Relaxed structures from a DFT study of the reaction RuCp2 → Ru(C5H5)* + C5H5* (dissociative adsorption) on bare TiN(100)

They can include metastable forms and reference structures, such as a clean host or a free molecule. Learned potentials proposed many of the starting structures, and made any amorphous part.

A slab (C10H10N52RuTi52), relaxed in r2SCAN+rVV10 with the first 52 atoms held:
125
Lattice="10.77 0 0 0 10.77 0 0 0 25" pbc="T T F"
N 0 0 6
Ti 2.071 0.414 6
N 4.142 0.828 6
Ti 6.214 1.243 6
N 8.285 1.657 6
Ti 10.356 2.071 6
N 1.657 2.485 6
Ti 3.728 2.9 6
N 5.799 3.314 6
Ti 7.87 3.728 6
N 9.942 4.142 6
Ti 1.243 4.557 6
N 3.314 4.971 6
Ti 5.385 5.385 6
N 7.456 5.799 6
Ti 9.527 6.214 6
N 0.828 6.628 6
Ti 2.9 7.042 6
N 4.971 7.456 6
Ti 7.042 7.87 6
N 9.113 8.285 6
Ti 0.414 8.699 6
N 2.485 9.113 6
Ti 4.557 9.527 6
N 6.628 9.942 6
Ti 8.699 10.356 6
Ti 0 0 8.112
N 2.071 0.414 8.112
Ti 4.142 0.828 8.112
N 6.214 1.243 8.112
Ti 8.285 1.657 8.112
N 10.356 2.071 8.112
Ti 1.657 2.485 8.112
N 3.728 2.9 8.112
Ti 5.799 3.314 8.112
N 7.87 3.728 8.112
Ti 9.942 4.142 8.112
N 1.243 4.557 8.112
Ti 3.314 4.971 8.112
N 5.385 5.385 8.112
Ti 7.456 5.799 8.112
N 9.527 6.214 8.112
Ti 0.828 6.628 8.112
N 2.9 7.042 8.112
Ti 4.971 7.456 8.112
N 7.042 7.87 8.112
Ti 9.113 8.285 8.112
N 0.414 8.699 8.112
Ti 2.485 9.113 8.112
N 4.557 9.527 8.112
Ti 6.628 9.942 8.112
N 8.699 10.356 8.112
Ti 2.066 0.413 10.19
Ti 6.214 1.248 10.223
Ti 10.36 2.071 10.231
Ti 3.72 2.888 10.225
Ti 1.246 4.548 10.218
N 3.314 4.97 10.243
Ti 5.391 5.376 10.223
Ti 9.523 6.209 10.223
N 0.829 6.629 10.242
Ti 2.898 7.05 10.225
N 4.969 7.457 10.243
Ti 7.039 7.873 10.214
N 9.115 8.287 10.244
Ti 0.423 8.71 10.234
N 2.484 9.113 10.248
Ti 4.543 9.535 10.235
N 6.625 9.944 10.243
Ti 8.709 10.36 10.218
N 0.001 0.001 10.253
N 4.142 0.828 10.251
N 8.288 1.653 10.271
N 1.657 2.483 10.254
N 5.795 3.311 10.269
Ti 7.875 3.725 10.282
N 9.947 4.143 10.27
N 7.455 5.803 10.269
N 2.08 0.406 12.209
N 7.87 3.729 12.228
Ti 3.307 4.971 12.234
Ti 0.837 6.64 12.232
Ti 4.955 7.462 12.234
Ti 9.121 8.295 12.234
Ti 6.617 9.944 12.233
Ti 4.116 0.816 12.284
Ti 8.303 1.622 12.337
N 10.371 2.062 12.322
Ti 1.663 2.452 12.304
Ti 5.766 3.299 12.328
Ti 9.98 4.147 12.337
N 5.36 5.403 12.349
Ti 7.449 5.834 12.332
N 9.544 6.241 12.348
Ti 2.482 9.135 12.285
Ti 0.035 10.769 12.303
N 6.194 1.216 12.353
N 3.738 2.913 12.373
N 1.239 4.557 12.405
N 2.9 7.043 12.396
N 7.042 7.866 12.398
N 0.407 8.688 12.367
N 4.566 9.522 12.371
N 8.699 10.359 12.406
Ru 7.872 3.725 14.115
C 0.809 0.42 14.814
C 1.611 1.596 14.809
H 10.497 0.398 14.918
C 2.964 1.195 14.928
H 1.236 2.611 14.918
C 1.675 10.078 14.935
H 3.811 1.86 15.041
C 3.001 10.557 15
H 1.363 9.048 15.057
H 3.886 9.953 15.147
H 7.145 1.57 16.028
C 7.464 2.6 16.004
C 8.814 3.063 16.027
H 5.528 3.724 15.974
C 6.607 3.74 15.973
C 8.788 4.49 16.007
C 7.425 4.907 15.975
H 9.647 5.142 16.034
H 7.072 5.926 15.973
H 9.698 2.446 16.078
